Relaxed structures: amorphous Hf59La30Ta11 oxide

A learned potential made each cell by melting and quenching, and DFT then relaxed it at 0 K.

A cell of the glass, with its volume free (Hf20La10O65Ta4), relaxed in r2SCAN+rVV10:
99
Lattice="11.1059 0 0 0 11.1059 0 0 0 11.1059" pbc="T T T"
O 7.193 1.925 0.009
Hf 9.586 6.098 0.111
O 3.858 9.794 0.327
O 0.765 9.933 0.28
O 4.219 2.132 0.399
O 9.894 4.179 0.656
O 1.778 4.901 0.773
O 7.087 9.852 0.752
O 1.55 2.388 0.869
Hf 8.559 0.296 0.975
O 4.74 5.022 1.012
O 7.935 6.635 0.958
O 11.007 7.291 1.024
Ta 5.376 9.188 1.214
O 10.092 1.469 1.616
Hf 3.289 3.662 1.589
O 9.514 9.806 1.652
O 5.354 7.447 1.843
Hf 1.693 6.69 1.904
O 1.982 0.061 2.25
Hf 0.379 9.75 2.327
O 7.439 1.092 2.514
La 8.684 3.193 2.565
Hf 0.752 1.694 2.698
La 8.186 8.101 2.833
O 1.909 8.5 2.789
O 2.983 5.452 2.935
O 5.436 9.997 2.928
O 4.963 3.66 2.997
Hf 5.046 5.832 3.104
O 2.458 2.772 3.259
O 7.004 6.123 3.487
O 0.474 6.231 3.648
O 0.128 0.072 3.838
O 10.867 3.055 3.805
O 10.262 8.809 3.838
O 4.695 1.123 4.068
La 3.423 10.18 4.183
Hf 6.782 0.456 4.309
O 4.281 7.42 4.306
O 8.484 4.177 4.522
O 7.804 9.72 4.54
La 1.615 4.363 4.712
Ta 4.881 2.891 4.77
O 8.77 0.979 4.852
O 5.381 4.894 5.148
Hf 10.82 7.335 5.129
O 8.785 7.138 5.268
Hf 9.887 10.466 5.294
O 6.537 2.294 5.369
Hf 7.375 5.55 5.421
O 5.753 10.559 5.878
La 9.686 2.828 6.004
O 0.516 8.992 5.973
O 3.491 3.007 6.06
O 2.718 5.991 6.084
O 6.128 7.167 6.139
Ta 4.173 7.189 6.178
O 3.354 8.859 6.402
Hf 7.177 8.939 6.378
O 2.913 0.286 6.574
O 11.04 0.381 6.64
O 0.914 3.357 6.768
O 10.962 6.25 6.856
O 8.741 10.027 7.049
O 8.412 4.773 7.132
Hf 1.562 9.927 7.452
Hf 2.322 2.129 7.582
Hf 4.779 10.909 7.681
O 8.899 1.745 7.838
O 8.001 7.634 7.835
O 5.87 9.222 7.961
Hf 9.338 6.274 8.12
La 1.838 5.592 8.191
O 4.118 6.758 8.341
Hf 10.321 0.535 8.621
O 1.75 8.042 8.629
O 1.357 0.694 8.682
O 4.073 1.633 8.667
O 11.066 9.718 8.773
O 3.318 10.041 8.845
O 6.101 0.359 9.218
O 2.065 3.466 9.239
O 5.993 3.624 9.42
La 8.456 3.138 9.496
La 7.68 9.298 9.503
O 10.941 5.327 9.559
O 8.268 5.457 9.733
Hf 3.666 8.252 9.662
O 10.635 2.202 9.806
O 9.735 7.648 9.816
O 9.009 0.004 10.125
Ta 5.509 1.982 10.111
Hf 0.478 8.38 10.23
O 5.573 8.148 10.443
La 6.057 5.877 10.562
Hf 0.592 3.65 10.664
La 2.415 0.457 10.887
O 2.357 7.485 11.04

A cell of the glass, with its volume free (Hf20La10O65Ta4), relaxed in r2SCAN+rVV10:
99
Lattice="11.0407 0 0 0 11.0407 0 0 0 11.0407" pbc="T T T"
O 4.288 4.973 0.241
O 3.346 9.332 0.215
O 6.799 6.335 0.317
O 9.773 9.124 0.531
O 7.946 0.647 0.561
Hf 3.127 3.268 0.62
Hf 6.171 4.288 0.666
La 4.292 7.267 0.68
O 8.172 3.492 0.859
O 5.098 2.582 1.004
O 0.941 10.59 1.028
Hf 8.364 7.564 1.054
O 7.166 9.182 1.05
Hf 4.082 10.783 1.494
O 1.161 2.784 1.622
Ta 9.996 3.326 1.553
Ta 0.459 8.654 1.595
O 10.726 5.039 2.031
O 10.072 1.533 2.166
O 1.842 7.425 2.219
O 10.124 7.544 2.335
Hf 1.061 0.975 2.534
O 3.354 3.858 2.543
Hf 7.777 10.772 2.497
O 5.726 0.045 2.609
O 6.457 4.351 2.643
O 3.052 0.984 2.73
O 7.843 6.552 2.706
O 5.07 6.834 2.755
O 3.913 9.242 2.882
O 0.988 9.602 3.334
La 5.302 2.443 3.455
O 7.615 1.433 3.646
La 1.513 4.334 3.624
O 9.444 3.685 3.657
Hf 9.576 6.062 3.736
O 9.607 10.721 3.703
Ta 6.236 5.878 3.811
O 7.205 9.372 3.878
Hf 2.473 8.202 4.072
Hf 9.523 1.735 4.214
O 0.722 1.934 4.283
Hf 5.312 9.847 4.372
O 5.111 4.576 4.76
O 9.588 7.778 4.84
O 2.643 6.229 4.876
O 7.901 5.73 4.997
O 5.029 0.67 5.076
Hf 10.546 9.569 5.114
O 10.958 5.494 5.172
O 5.548 7.089 5.368
O 3.497 9.39 5.44
O 1.034 8.205 5.528
La 2.803 0.68 6.132
O 9.145 1.822 6.131
O 0.705 10.864 6.08
Hf 4.257 5.747 6.194
La 7.825 7.959 6.24
O 6.078 9.54 6.304
La 8.81 4.2 6.553
O 9.192 9.91 6.572
O 6.763 3.081 6.744
Hf 1.047 6.535 6.652
La 6.921 0.658 6.856
O 3.708 3.942 7.049
O 2.923 6.802 7.403
O 4.659 1.495 7.6
O 0.813 4.663 7.612
La 10.47 0.815 7.788
O 5.602 5.608 7.804
La 4.413 8.767 7.778
O 1.599 1.813 7.913
O 8.369 6.128 7.892
Hf 5.532 3.518 8.176
O 11.004 7.21 8.207
Hf 2.284 3.534 8.415
O 9.23 3.147 8.601
O 5.882 10.503 8.717
O 3.19 10.607 8.705
O 8.488 0.436 9.104
O 0.188 10.102 9.151
Hf 6.933 6.401 9.273
O 6.342 1.935 9.407
O 8.085 8.52 9.431
Ta 4.559 0.892 9.482
O 5.399 7.692 9.523
O 3.943 2.866 9.571
La 10.596 4.947 9.615
Hf 10.182 8.414 9.603
O 6.819 4.329 9.699
Hf 8.269 2.229 10.138
O 1.757 4.134 10.264
Hf 1.854 10.244 10.275
Hf 7.234 10.257 10.271
O 9.464 6.649 10.619
O 10.28 2.784 10.801
O 1.002 8.276 10.774
O 3.009 0.945 10.943
O 5.4 11.007 10.994

A cell of the glass, with its volume free (Hf21La11O66Ta3), relaxed in r2SCAN+rVV10:
101
Lattice="11.0541 0 0 0 11.0541 0 0 0 11.0541" pbc="T T T"
Hf 7.717 6.301 0.044
O 0.988 10.453 0.074
O 4.334 3.705 0.225
O 8.025 4.197 0.218
O 1.442 1.989 0.294
Hf 10.262 9.425 0.343
O 0.53 7.876 0.559
O 4.899 10.29 0.602
La 1.405 4.327 0.86
O 5.946 5.815 0.857
La 7.314 0.591 0.972
La 3.766 1.309 0.984
O 10.097 0.504 1.123
Hf 2.19 9.113 1.229
O 3.3 5.599 1.72
O 8.815 6.333 1.675
O 3.852 8.116 1.8
O 6.91 9.448 2.045
O 10.512 3.316 2.137
Hf 8.631 4.14 2.121
O 9.463 8.967 2.077
Hf 4.932 4.565 2.199
O 0.515 5.76 2.4
O 2.964 10.594 2.361
O 5.547 0.702 2.493
O 8.243 2.146 2.521
Hf 4.981 9.717 2.693
Hf 10.384 7.277 2.846
Ta 10.131 1.418 3.02
O 4.191 2.863 3.024
O 6.839 4.397 3.049
O 1.152 8.497 2.983
O 1.846 3.874 3.285
O 0.945 1.214 3.589
La 2.701 6.734 3.709
Hf 8.013 9.305 3.694
O 9.209 5.26 3.786
O 9.235 11.034 3.806
Hf 0.067 4.42 4.068
O 4.842 5.504 4.164
O 6.836 7.643 4.176
O 3.89 8.835 4.306
La 6.001 1.729 4.519
O 9.444 8.026 4.511
Hf 2.537 2.501 4.555
O 9.977 2.672 4.558
Hf 7.323 5.786 4.58
O 6.416 10.259 4.564
La 1.925 10.229 4.651
O 0.408 6.354 4.805
O 3.835 0.897 4.9
O 1.089 3.808 5.744
O 6.565 4.051 5.762
O 3.802 3.375 5.958
Ta 4.699 5.078 6.111
La 5.327 8.686 6.142
O 1.81 1.362 6.235
O 8.68 5.913 6.191
O 3.173 6.154 6.21
Hf 10.301 7.183 6.24
O 0.422 9.008 6.266
O 6.175 6.38 6.468
O 3.14 10.051 6.731
La 10.705 2.134 6.766
O 9.302 0.305 7.027
O 5.612 1.288 6.965
Hf 3.641 1.009 7.15
Hf 7.461 4.864 7.489
O 9.168 8.411 7.545
O 9.106 3.634 7.613
La 2.023 4.539 7.828
O 0.104 6.134 7.831
Hf 10.525 9.957 7.76
O 6.513 9.649 7.963
O 4.789 4.838 8.143
La 7.436 0.966 8.35
O 4.224 8.2 8.405
Hf 2.573 9.297 8.53
O 0.685 0.354 8.647
O 3.376 2.526 8.577
O 6.979 3.33 8.828
O 0.697 8.614 8.938
O 3.769 10.915 8.994
O 8.137 5.759 9.149
Hf 7.968 8.747 9.138
O 0.193 2.933 9.21
Hf 5.039 3.178 9.479
Hf 9.303 3.786 9.637
O 9.55 10.174 9.61
Hf 0.159 6.788 9.764
Hf 5.2 9.691 9.809
O 1.972 5.847 9.908
O 6.421 7.796 10.144
O 9.23 1.809 10.151
O 7.168 10.304 10.173
Ta 0.106 1.169 10.341
O 5.695 1.475 10.301
O 9.256 7.765 10.447
O 3.13 8.791 10.466
O 10.462 5.126 10.617
La 4.162 6.659 10.668

A cell of the glass, with its volume free (Hf20La10O65Ta4), relaxed in r2SCAN+rVV10:
99
Lattice="11.0454 0 0 0 11.0454 0 0 0 11.0454" pbc="T T T"
O 9.741 0.668 -0.001
Hf 1.137 2.977 0.054
Hf 4.783 9.434 0.208
O 10.161 3.512 0.383
Hf 0.697 8.134 0.464
O 10.177 7.054 0.558
O 4.444 0.44 0.651
La 8.162 6.155 0.804
O 7.105 1.115 0.937
O 6.42 8.478 0.925
O 2.813 8.938 0.949
O 2.176 4.279 0.996
Ta 5.973 2.577 1.123
O 7.308 3.822 1.428
O 1.827 6.901 1.717
O 0.149 9.7 1.749
O 0.846 2.072 2.047
La 9.156 2.132 1.967
La 2.226 10.967 1.985
O 4.664 6.87 2.127
O 4.943 2.587 2.627
O 4.46 9.506 2.595
O 9.365 5.521 2.748
La 0.679 5.119 2.823
Ta 3.2 7.809 2.809
O 8.38 8.423 2.913
Hf 6.303 8.362 2.981
Hf 9.849 9.858 3.274
O 8.562 0.373 3.388
O 10.357 3.066 4.004
O 6.937 6.68 3.977
O 10.585 8.169 4.007
O 3.105 0.83 4.125
Hf 1.21 2.028 4.084
O 2.34 6.598 4.109
O 2.36 9.136 4.091
O 2.267 3.684 4.154
O 0.27 0.094 4.263
Hf 9.064 6.726 4.26
O 6.375 9.955 4.257
O 4.748 7.946 4.618
Hf 4.267 10.152 4.707
O 7.373 2.426 4.933
La 4.894 2.628 4.866
O 10.979 6.058 5.051
Hf 7.593 0.325 5.251
Hf 1.015 7.8 5.265
O 9.201 10.002 5.443
Hf 9.135 3.233 5.585
O 8.424 5.135 5.624
O 5.491 0.54 5.849
O 5.199 5.007 5.849
Hf 6.117 6.796 5.834
La 2.894 5.152 5.875
O 0.658 2.014 6.024
O 8.264 7.512 6.171
Hf 10.855 0.153 6.315
O 9.178 1.329 6.316
O 3.669 9.933 6.595
O 0.222 9.147 6.651
O 3.515 2.859 6.866
O 1.976 7.044 6.949
O 1.169 4.354 7.246
O 7.362 10.355 7.23
O 5.536 8.213 7.317
Hf 8.988 9.066 7.323
O 9.444 3.92 7.572
Hf 8.767 5.921 7.599
Hf 1.73 2.487 7.696
O 6.698 5.937 7.734
Hf 5.313 10.455 7.71
O 1.289 0.388 7.903
O 10.605 6.693 7.972
La 2.285 8.976 8.331
O 9.77 10.683 8.33
La 5.283 4.079 8.459
Ta 1.183 5.836 8.545
O 3.298 5.353 8.613
O 5.445 1.269 8.675
O 8.211 7.897 8.784
Hf 6.191 7.538 9.116
O 0.005 2.294 9.151
O 3.792 10.443 9.288
O 2.619 2.804 9.506
Ta 9.537 3.592 9.536
O 7.939 2.67 9.6
O 8.772 5.319 9.628
O 6.176 9.678 9.597
Hf 0.118 0.249 9.738
La 7.778 0.357 9.766
O 0.5 4.635 9.793
O 1.715 7.073 9.945
Hf 3.853 1.272 10.006
O 4.332 7.933 9.982
O 0.648 9.421 9.965
O 5.939 5.821 10.226
O 4.913 3.071 10.676
O 1.791 0.923 10.864
La 3.652 5.87 11.04

A cell of the glass, with its volume free (Hf20La10O65Ta4), relaxed in r2SCAN+rVV10:
99
Lattice="11.1402 0 0 0 11.1402 0 0 0 11.1402" pbc="T T T"
O 3.687 0.133 0.139
O 8.918 7.319 0.352
Hf 1.914 9.742 0.438
O 2.639 2.927 0.464
O 6.672 0.088 0.898
O 7.331 4.67 0.963
Ta 1.321 4.299 1.077
Hf 7.077 6.72 1.081
O 5.322 2.628 1.25
O 11.012 5.599 1.174
O 9.382 0.746 1.47
Hf 10.582 7.567 1.462
O 3.379 8.629 1.533
O 6.395 8.518 1.622
Hf 3.65 1.55 1.726
La 9.318 3.446 1.672
O 0.632 9.206 1.942
O 2.049 0.083 2.035
O 5.371 6.045 2.09
O 2.518 5.43 2.155
O 0.608 3.367 2.55
O 9.176 8.84 2.532
Hf 3.826 6.98 2.847
La 6.852 10.343 2.933
O 7.999 6.398 2.988
La 10.673 10.934 3.095
O 4.468 0.144 3.163
La 5.694 4.008 3.187
O 7.741 2.936 3.345
Hf 2.998 9.803 3.325
O 3.531 2.741 3.449
O 10.775 6.971 3.472
O 2.328 7.884 3.875
Ta 9.034 7.56 4.036
O 4.816 8.583 3.984
La 1.865 4.386 4.299
O 8.491 0.282 4.395
O 4.081 5.637 4.567
O 7.564 8.728 4.844
O 1.887 10.454 4.761
O 10.098 9.215 4.874
O 10.041 2.58 5.03
Hf 7.988 2.188 5.149
La 3.84 1.172 5.401
O 5.951 2.614 5.47
La 0.865 8.136 5.554
O 9.477 6.503 5.695
O 1.706 2.421 5.754
Hf 5.751 8.695 5.81
O 5.373 10.594 5.977
O 1.822 5.9 6.097
Hf 8.78 10.175 6.12
O 10.606 0.298 6.455
Ta 0.027 2.105 6.46
O 7.911 3.853 6.543
Hf 3.749 6.175 6.539
O 3.542 8.313 6.547
O 7.817 0.84 6.8
O 5.664 7.014 6.975
Hf 9.186 5.299 7.181
O 10.538 3.748 7.334
O 7.23 9.378 7.262
O 4.786 1.467 7.539
Hf 6.139 3.039 7.634
O 4.765 4.686 7.643
O 9.928 9.354 7.612
O 2.249 10.883 7.567
Hf 6.328 0.002 7.982
O 1.162 8.517 8.028
Ta 3.017 9.271 8.13
O 8.139 6.587 8.222
O 0.289 1.728 8.446
O 2.244 3.47 8.55
O 3.126 6.446 8.54
Hf 0.012 10.775 8.481
O 10.899 5.824 8.69
O 4.63 10.123 8.678
Hf 6.259 6.158 8.765
O 7.101 4.332 8.974
O 6.845 1.691 9.112
Hf 0.408 3.837 9.137
La 3.041 1.318 9.338
Hf 1.266 7.016 9.407
La 8.669 8.552 9.43
Hf 3.595 4.652 9.534
O 4.721 2.978 9.612
O 7.147 10.313 9.696
O 9.733 10.816 9.846
O 2.916 8.608 9.977
O 1.314 10.805 10.023
O 6.544 7.508 10.211
O 1.793 5.258 10.406
O 5.231 5.333 10.446
Hf 6.395 3.412 10.778
O 0.478 8.112 10.845
Hf 8.235 0.614 10.909
O 8.236 2.58 11.009
O 11.109 3.357 10.975
La 5.287 9.499 11.007

A cell of the glass, with its volume free (Hf20La10O65Ta4), relaxed in r2SCAN+rVV10:
99
Lattice="11.1046 0 0 0 11.1046 0 0 0 11.1046" pbc="T T T"
O 8.787 4.716 0.052
Ta 8.609 6.62 0.091
O 0.821 7.648 0.057
O 1.055 4.974 0.317
O 2.216 2.644 0.447
Hf 1.377 0.925 1.016
Hf 4.273 2.228 1.146
O 3.346 0.26 1.213
O 8.348 0.338 1.208
O 5.403 3.95 1.282
O 6.947 6.753 1.343
O 6.02 1.181 1.384
O 9.437 7.139 1.727
La 8.967 2.537 1.765
O 6.459 9.232 1.87
Hf 1.265 3.852 2.002
O 2.708 8.681 2.022
La 0.041 8.832 2.045
O 4.329 6.605 2.143
O 0.282 1.968 2.365
O 10.454 4.385 2.395
Hf 5.851 5.36 2.642
O 1.404 10.905 2.79
Hf 7.022 11.003 2.764
O 2.968 2.584 2.854
O 2.367 5.219 2.968
Hf 7.829 7.978 3.011
O 9.118 9.658 2.998
Hf 3.433 10.295 3.05
O 7.734 4.701 3.245
Ta 2.971 7.129 3.331
O 1.076 7.463 3.617
O 5.122 0.236 3.67
O 8.293 1.04 3.895
Hf 9.59 5.178 3.963
O 6.371 6.941 4.047
Hf 1.472 1.448 4.161
O 5.009 4.367 4.216
O 4.059 8.616 4.202
O 9.279 7.153 4.311
O 1.054 3.429 4.352
O 7.115 9.432 4.384
Hf 3.012 4.171 4.674
Hf 9.505 10.722 4.793
O 2.798 11.013 4.855
O 11.002 9.375 5.026
O 3.345 6.245 5.079
O 11.016 0.998 5.316
O 0.039 5.591 5.283
Hf 5.735 8.392 5.446
O 3.038 2.284 5.505
O 9.032 3.958 5.494
Ta 10.993 7.498 5.549
Hf 4.633 0.962 5.583
La 6.781 4.645 5.897
O 5.989 2.348 6.032
O 5.51 10.303 6.389
La 11.086 3.529 6.549
O 8.683 10.496 6.523
O 1.538 7.765 6.555
O 2.343 4.481 6.73
O 6.778 7.034 6.664
O 9.916 7.398 6.999
La 1.709 10.302 7.006
Hf 2.927 6.412 7.11
O 4.338 7.893 7.101
La 7.809 1.413 7.23
O 3.876 0.805 7.48
O 4.772 5.262 8.027
O 9.869 2.093 8.143
O 7.795 3.846 8.311
O 11.017 9.979 8.349
O 1.257 1.325 8.357
La 3.034 2.687 8.445
Hf 5.711 7.046 8.386
La 8.918 8.878 8.42
Hf 5.057 10.443 8.449
O 6.473 8.932 8.699
O 6.261 0.914 8.801
O 3.167 9.836 8.791
O 10.978 4.582 8.891
O 2.123 6.521 9.012
Hf 10.732 0.566 9.389
O 8.734 0.026 9.474
Hf 9.401 3.457 9.58
O 9.913 6.835 9.804
O 7.055 6.475 9.857
Ta 0.613 6.083 10.038
La 6.172 4.136 10.058
O 4.657 7.537 10.197
O 4.505 2.53 10.27
O 5.513 10.277 10.599
Hf 7.142 0.566 10.696
O 7.756 2.48 10.662
La 2.752 8.781 10.686
O 10.483 2.133 10.82
O 8.216 8.576 10.831
O 0.614 10.642 10.983
Hf 6.237 8.441 11.088
